Relaxed structures from a DFT study of an O vacancy near the interface of monoclinic HfO2(001) on amorphous SiO2

They can include metastable forms and reference structures, such as a clean host or a free molecule. Learned potentials proposed many of the starting structures, and made any amorphous part.

A periodic cell (Hf100O355Si78, charge +2), relaxed in HSE06:
533
Lattice="11.5873 11.5557 0 -11.3424 11.5557 0 0 0 26.6217" pbc="T T T"
O 7.886 8.778 0.034
O -0.916 1.846 0.108
O 0.523 4.103 0.134
O 2.848 8.646 0.109
O -3.503 8.813 0.099
O 3.438 11.331 0.078
O -7.952 11.355 0.127
O -0.842 13.395 0.109
O 0.659 15.653 0.053
O 3.045 20.211 0.091
O 1.217 6.752 0.237
O 1.313 18.325 0.221
O 6.266 15.689 0.31
O -5.144 15.882 0.369
O -1.856 5.291 0.523
O 0.566 9.322 0.512
O -8.537 13.882 0.546
O 2.911 13.856 0.507
O -1.682 16.893 0.489
O 0.762 20.892 0.485
Hf 5.689 11.414 0.642
O -3.866 11.803 0.626
Hf -5.752 11.406 0.695
O 7.588 11.763 0.653
O -5.994 6.997 0.754
Hf 3.686 18.331 0.949
Hf -1.228 20.606 0.937
Hf -1.488 9.013 0.979
Hf 3.079 6.761 1.171
Hf 0.909 13.801 1.215
Hf 0.81 2.22 1.262
Hf -3.734 4.477 1.258
Hf -3.496 16.034 1.266
Hf -2.197 12.33 1.406
Hf 9.262 12.346 1.408
Hf 4.831 14.733 1.384
Hf -6.562 14.786 1.424
Hf 2.383 10.137 1.542
Hf -0.005 5.531 1.636
Hf -9.011 10.102 1.568
Hf 0.272 17.155 1.576
Hf -4.646 7.987 1.679
Hf 7.013 8.063 1.727
O 3.681 4.954 1.842
O 5.817 9.632 1.791
O -10.117 11.865 1.802
O 1.316 11.88 1.773
O -3.023 14.214 1.812
O 8.436 14.23 1.805
O 3.739 16.453 1.76
O -5.601 9.731 1.896
O -0.847 7.343 2.024
O -0.726 18.934 2.011
O 5.58 12.981 2.345
O -1.327 10.674 2.402
O 10.134 10.67 2.401
O -5.859 13.02 2.385
O -3.592 17.749 2.408
O -3.722 6.162 2.47
O 1.027 15.342 2.538
O 0.885 3.771 2.593
O 3.224 8.335 2.557
O -8.163 8.352 2.572
O -0.638 1.718 2.75
O -2.855 8.665 2.725
O 8.574 8.687 2.713
O -0.512 13.3 2.735
O 1.674 6.257 2.765
O 3.878 10.916 2.768
O -7.59 10.96 2.808
O -5.004 15.557 2.841
O 6.424 15.561 2.828
O 1.799 17.825 2.824
O -1.18 5.094 3.249
O 5.704 7.435 3.183
O -7.802 14.407 3.222
O 3.665 14.397 3.222
O -1.035 16.662 3.194
O 1.249 9.746 3.274
O -3.182 12.102 3.288
O 8.271 12.107 3.28
O 1.378 21.278 3.257
O -5.569 7.576 3.494
Hf 2.614 4.58 3.741
Hf -2.008 6.977 3.736
Hf 4.822 9.309 3.709
Hf -11.103 11.542 3.671
Hf 0.328 11.562 3.667
Hf -4.182 13.823 3.705
Hf 7.265 13.84 3.692
Hf 2.747 16.168 3.699
Hf -1.803 18.496 3.736
Hf -6.612 9.345 3.768
Hf 4.093 12.595 4.026
Hf -2.798 10.298 4.114
Hf 8.676 10.326 4.129
Hf -7.358 12.608 4.052
Hf 1.916 19.482 4.14
Hf -0.613 3.314 4.2
Hf -5.155 5.68 4.185
Hf 1.723 7.948 4.171
Hf -0.475 14.901 4.161
Hf -5.051 17.217 4.162
O 6.653 9.925 4.419
O -9.395 12.34 4.426
O 2.065 12.329 4.402
O -2.614 3.014 4.517
O 4.319 5.324 4.523
O -4.804 10.028 4.471
O -2.477 14.59 4.507
O 4.444 16.939 4.479
O -0.254 7.537 4.577
O -0.096 19.087 4.573
O 5.987 12.846 5.015
O -5.471 12.875 5.049
O 1.308 3.626 5.13
O -3.253 5.923 5.125
O 3.631 8.246 5.125
O -0.917 10.552 5.052
O 10.549 10.558 5.052
O 1.434 15.186 5.095
O -3.145 17.49 5.074
O -7.811 8.249 5.166
O -0.302 1.463 5.348
O 4.389 10.697 5.32
O -0.183 13.024 5.331
O 2.06 6.073 5.393
O -2.517 8.379 5.376
O -7.076 10.724 5.362
O -4.731 15.347 5.394
O 6.727 15.318 5.383
O 2.197 17.628 5.412
O -2.367 19.932 5.354
O 5.94 6.683 5.949
O 1.352 8.962 5.924
O -3.181 11.298 5.929
O 8.267 11.296 5.906
O -7.741 13.619 5.903
O 3.726 13.582 5.888
O -0.843 15.963 5.93
O 1.491 20.533 5.909
O -0.973 4.37 5.966
O -5.511 6.581 6.053
Hf 1.604 1.73 6.312
Hf 6.264 10.946 6.287
Hf -5.178 10.956 6.318
Hf 1.723 13.287 6.288
Hf -2.993 4.046 6.362
Hf 3.924 6.351 6.378
Hf -0.632 8.613 6.367
Hf -2.853 15.605 6.35
Hf 4.051 17.904 6.39
Hf -0.476 20.17 6.357
Hf 3.11 9.653 6.746
Hf -1.435 11.972 6.725
Hf 10.027 11.97 6.733
Hf -6.016 14.312 6.737
Hf 5.439 14.296 6.723
Hf 0.765 5.058 6.814
Hf -3.777 7.339 6.812
Hf -8.352 9.65 6.761
Hf 0.902 16.616 6.794
Hf -3.644 18.908 6.78
O 2.142 11.436 7.032
O -4.752 9.116 7.108
O 6.734 9.133 7.101
O -9.316 11.442 7.053
O -2.364 13.793 7.133
O 9.093 13.781 7.136
O 4.49 16.077 7.137
O 4.403 4.557 7.166
O -0.151 6.851 7.241
O -0.012 18.412 7.239
O -0.588 10.268 7.647
O 6.323 12.581 7.643
O -0.462 21.824 7.645
O 1.653 3.345 7.726
O 4 7.953 7.746
O -5.136 12.603 7.665
O 1.774 14.899 7.703
O -2.777 17.214 7.738
O -2.899 5.642 7.774
O -7.464 7.95 7.771
O -6.677 10.511 7.942
O 4.782 10.505 7.913
O 0.232 12.833 7.942
O 0.101 1.276 7.953
O 2.446 5.907 8.029
O -2.113 8.185 8.032
O -4.313 15.172 7.995
O 7.14 15.162 7.993
O 2.575 17.459 8.038
O -1.989 19.739 8.02
O 2.012 9.295 8.498
O -2.514 11.633 8.517
O 8.94 11.621 8.509
O -7.065 13.987 8.538
O 4.402 13.977 8.529
O 2.127 20.847 8.506
O -0.309 4.7 8.622
O 6.643 7.016 8.632
O -0.192 16.252 8.6
O -4.799 7.028 8.683
Hf 5.667 8.799 8.937
Hf -10.373 11.104 8.891
Hf 1.09 11.105 8.88
Hf -3.43 13.421 8.913
Hf 8.034 13.417 8.912
Hf 3.326 4.207 8.988
Hf -5.799 8.801 8.958
Hf 3.449 15.755 8.98
Hf -1.238 6.505 9.084
Hf -1.11 18.06 9.069
Hf 4.821 12.144 9.287
Hf -6.644 12.15 9.3
Hf 0.16 2.885 9.392
Hf -2.09 9.825 9.373
Hf 9.375 9.815 9.369
Hf 0.279 14.443 9.375
Hf -4.247 16.757 9.437
Hf -4.368 5.197 9.451
Hf 2.486 7.55 9.461
Hf 2.613 19.101 9.467
O -4.077 9.536 9.73
O 7.388 9.511 9.733
O -8.638 11.811 9.673
O 2.827 11.808 9.657
O -1.83 2.427 9.87
O 0.527 7.092 9.925
O -1.704 13.983 9.867
O -6.246 16.437 9.871
O 5.216 16.438 9.862
O 0.65 18.642 9.925
O -0.207 10.132 10.2
O 6.706 12.395 10.248
O -0.088 21.686 10.201
O 2.023 3.18 10.315
O -4.756 12.399 10.257
O 2.142 14.733 10.297
O -2.5 5.368 10.396
O -7.037 7.733 10.393
O 4.429 7.735 10.375
O -2.379 16.918 10.366
O -6.328 10.226 10.521
O 5.137 10.227 10.501
O 0.588 12.544 10.543
O -4.005 14.843 10.531
O 7.461 14.84 10.532
O 0.466 0.988 10.553
O 2.836 5.604 10.634
O 2.959 17.153 10.634
O -1.771 7.913 10.723
O -1.65 19.467 10.717
O 2.112 8.823 11.1
O -2.495 10.947 11.138
O 8.966 10.948 11.128
O -7.027 13.175 11.072
O 4.437 13.175 11.056
O 2.235 20.381 11.107
O -0.092 15.422 11.241
O -0.213 3.86 11.257
O -4.751 6.106 11.51
Hf -9.025 12.764 11.544
Hf 2.44 12.765 11.527
O -4.623 17.68 11.499
Hf -2.249 3.616 11.597
Hf 4.711 5.918 11.633
Hf -4.405 10.458 11.614
Hf 7.059 10.457 11.605
Hf -2.127 15.174 11.586
Hf 4.829 17.47 11.636
Hf 0.111 8.242 11.717
Hf 0.236 19.797 11.714
Hf -0.708 11.531 11.836
Hf 10.751 11.528 11.838
Hf -5.214 13.754 11.803
Hf 6.246 13.751 11.798
Hf -7.61 9.46 11.911
Hf 3.855 9.464 11.895
Hf 1.554 4.591 12.044
Hf 1.672 16.145 12.031
O -8.445 11.133 12.344
O 3.015 11.132 12.328
Hf -3.064 7.024 12.4
O -3.949 8.753 12.369
O 7.522 8.764 12.382
Hf -2.939 18.59 12.402
O -6.333 15.415 12.488
O 5.128 15.411 12.489
O 1.459 6.868 12.577
O 1.584 18.417 12.572
O -0.453 9.83 12.704
O -0.337 21.383 12.703
O -1.708 13.207 12.791
O 9.753 13.203 12.794
O 2.661 14.444 12.839
O 2.545 2.891 12.858
O -4.136 12.227 12.879
O 7.326 12.224 12.873
O -7.46 7.689 12.994
O 4.008 7.699 12.983
O -3.726 14.625 13.04
O 7.732 14.621 13.039
O -2.123 4.94 13.088
O -6.011 10.512 13.09
O 5.449 10.513 13.078
O 0.815 12.206 13.147
O -2.003 16.509 13.067
O -0.992 7.065 13.173
O -10.652 12.199 13.151
O -0.864 18.625 13.17
O 3.283 5.388 13.268
O 3.402 16.931 13.273
Si 4.113 14.665 13.544
Si 2.717 6.882 13.589
O -6.562 13.159 13.605
O 4.897 13.157 13.587
Si -3.093 13.259 13.649
Si 8.366 13.256 13.648
Si -7.34 14.669 13.552
O 0.579 16.324 13.639
Si 2.836 18.425 13.593
O 0.461 4.773 13.652
Si -0.888 5.578 13.941
Si -0.765 17.134 13.928
Si -6.309 11.61 14.245
Si 5.151 11.612 14.232
O 1.604 9.827 14.263
O 1.721 21.369 14.263
O -3.42 6.923 14.364
O -3.281 18.48 14.369
Si -10.642 11.272 14.469
Si 0.826 11.284 14.468
O 2.313 7.415 15.06
O -0.681 11.016 15.05
O 10.779 11.007 15.05
O -7.545 11.055 15.079
O 3.915 11.061 15.067
O -7.42 15.105 15.057
O 4.006 15.061 15.059
O 2.422 18.953 15.064
O -3.143 13.237 15.268
O 8.318 13.236 15.267
O -5.202 11.807 15.388
O 6.254 11.818 15.377
O -1.064 5.386 15.537
Si 1.619 8.806 15.534
O -2.49 9.088 15.537
O -0.943 16.931 15.521
Si 1.732 20.346 15.535
O 8.96 9.094 15.561
O -9.836 11.951 15.718
O 1.631 11.968 15.715
Si -3.258 7.662 15.771
Si -3.123 19.207 15.784
O 0.075 8.646 15.951
Si -1.112 9.764 16
O 0.187 20.192 15.95
Si -0.994 21.317 16.007
Si -4.447 12.942 16.24
Si 7.007 12.951 16.232
Si -8.571 11.116 16.307
Si 2.898 11.135 16.302
O 6.765 7.849 16.431
O -4.709 7.906 16.411
O -5.339 14.291 16.446
O 6.121 14.308 16.427
Si -6.728 15.14 16.503
Si 4.727 15.148 16.489
O -9.013 9.588 16.675
O 2.455 9.608 16.677
O 4.795 5.15 16.828
O 4.887 16.727 16.765
O -2.479 6.867 16.976
O -2.319 18.425 16.981
Si -1.239 5.842 17.076
Si -1.09 17.385 17.062
O -1.247 10.312 17.494
O 10.237 10.314 17.501
O -7.825 14.511 17.492
O 3.662 14.537 17.524
O 0.102 6.584 17.586
O 4.55 7.719 17.627
O -7.944 11.867 17.576
O 3.535 11.892 17.561
O 0.268 18.104 17.562
O -6.896 7.715 17.66
O -4.123 12.33 17.696
O 7.318 12.342 17.693
Si -5.392 8.332 17.794
Si 6.054 8.331 17.779
O 6.3 9.916 17.849
Si 4.168 6.167 17.927
O -5.172 9.917 17.918
Si 4.315 17.711 17.923
O 2.583 6.006 18.058
O 2.737 17.555 18.121
O -1.462 4.665 18.208
O -1.32 16.199 18.181
Si -8.28 13.245 18.364
Si 3.202 13.257 18.374
O 1.489 1.71 18.687
Si -4.426 11.097 18.731
Si 7.023 11.085 18.702
O 1.629 13.274 18.696
Si 1.182 6.366 18.756
Si 1.314 17.913 18.769
Si -1.399 10.581 19.062
Si 10.055 10.583 19.066
O -4.808 7.686 19.175
O 6.591 7.735 19.202
O 5.091 17.215 19.249
O 4.877 5.73 19.309
O -2.991 10.691 19.379
O 8.457 10.685 19.356
O -0.589 11.92 19.429
O 10.851 11.928 19.441
O 1.338 7.7 19.635
O 1.432 19.259 19.636
Si -0.757 4.371 19.67
O 0.655 5.164 19.698
O -7.379 13.299 19.685
O 4.098 13.286 19.699
Si -0.638 15.913 19.654
O 0.765 16.72 19.708
Si 0.375 1.465 19.838
Si 0.51 13.018 19.841
O -0.708 9.379 19.906
O -5.48 11.448 19.899
O 5.947 11.384 19.865
O -0.604 20.942 19.924
O -0.457 2.828 19.99
Si -5.326 6.427 20.04
O -0.33 14.376 19.993
Si 6.076 6.479 20.073
O -4.092 5.439 20.308
O -4.029 17.039 20.298
O -9.649 10.117 20.448
Si 0.732 8.91 20.483
O 1.829 10.111 20.454
Si 0.84 20.471 20.491
Si 4.945 12.339 20.683
Si -6.531 12.374 20.688
O -1.668 4.867 20.916
O -1.59 16.409 20.865
O 1.307 12.545 21.194
O -10.164 12.552 21.188
Si -3.136 5.012 21.533
O -5.998 6.819 21.474
O 5.444 6.868 21.526
O -7.665 11.551 21.54
O -5.572 13.332 21.55
O 5.964 13.265 21.514
Si -3.043 16.599 21.494
Si -9.265 11.239 21.564
Si 2.204 11.232 21.574
O 3.806 11.542 21.555
O 0.54 8.478 22.041
O 5.351 15.745 21.993
O -3.649 15.212 22.128
O 7.88 15.151 22.142
O -6.203 15.804 22.061
O 0.667 20.045 22.052
Si -5.141 14.619 22.388
Si 6.382 14.553 22.363
Si 5.042 5.762 22.632
Si 5.163 17.254 22.556
O -3.006 17.803 22.608
O -3.166 6.197 22.665
O -9.732 10.618 23.011
O 1.719 10.604 23.016
O 3.675 17.375 23.113
O 3.628 5.987 23.337
Si 0.746 9.335 23.387
Si 0.891 20.903 23.396
O -5.456 5.843 23.845
O 6.201 14.024 23.897
O -5.261 14.097 23.929
O -5.247 17.4 23.857
Si -3.879 18.218 23.911
Si -4.064 6.614 23.959
O -0.677 9.808 23.968
O -0.533 21.397 23.966
O -4.344 8.174 24.242
O 7.138 8.223 24.161
O -1.209 12.254 24.338
O 10.317 12.304 24.341
O 0.011 2.993 24.447
O -0.144 14.56 24.427
O 1.866 16.166 24.365
O -3.177 10.409 24.5
O 8.312 10.463 24.487
O 1.83 4.911 24.649
O 1.338 8.4 24.581
O -7.756 13.043 24.644
O 3.659 12.998 24.579
Si 3.36 16.712 24.56
O 1.491 19.978 24.583
O -0.56 17.103 24.749
Si 3.38 5.309 24.792
O -0.731 5.45 24.784
Si -1.653 10.764 24.803
Si 9.842 10.813 24.786
Si 4.949 13.982 24.888
Si -6.482 14.04 24.955
O 4.298 15.445 24.954
Si 0.426 4.396 25.14
O -7.138 15.499 25.066
Si 0.474 15.915 25.058
Si -0.279 1.628 25.22
Si 7.281 9.447 25.222
Si -0.256 13.179 25.205
O -3.127 17.671 25.237
O -3.297 6.042 25.273
Si -4.181 9.406 25.289
O -5.502 10.191 25.737
O 5.956 10.229 25.66
O -10.158 12.588 25.719
O 1.252 12.658 25.667
Si -1.606 17.811 25.742
O 3.551 17.764 25.715
Si -1.77 6.197 25.761
O 3.761 6.27 26.009
O -1.257 7.682 26.029
Si -8.531 12.676 26.018
Si 2.887 12.663 25.962
O -1.157 19.319 25.998
Si 1.349 8.261 26.171
Si 1.56 19.784 26.172
O -1.493 10.754 26.424
O 9.98 10.787 26.412
O 5.346 13.359 26.357
O -6.051 13.454 26.424
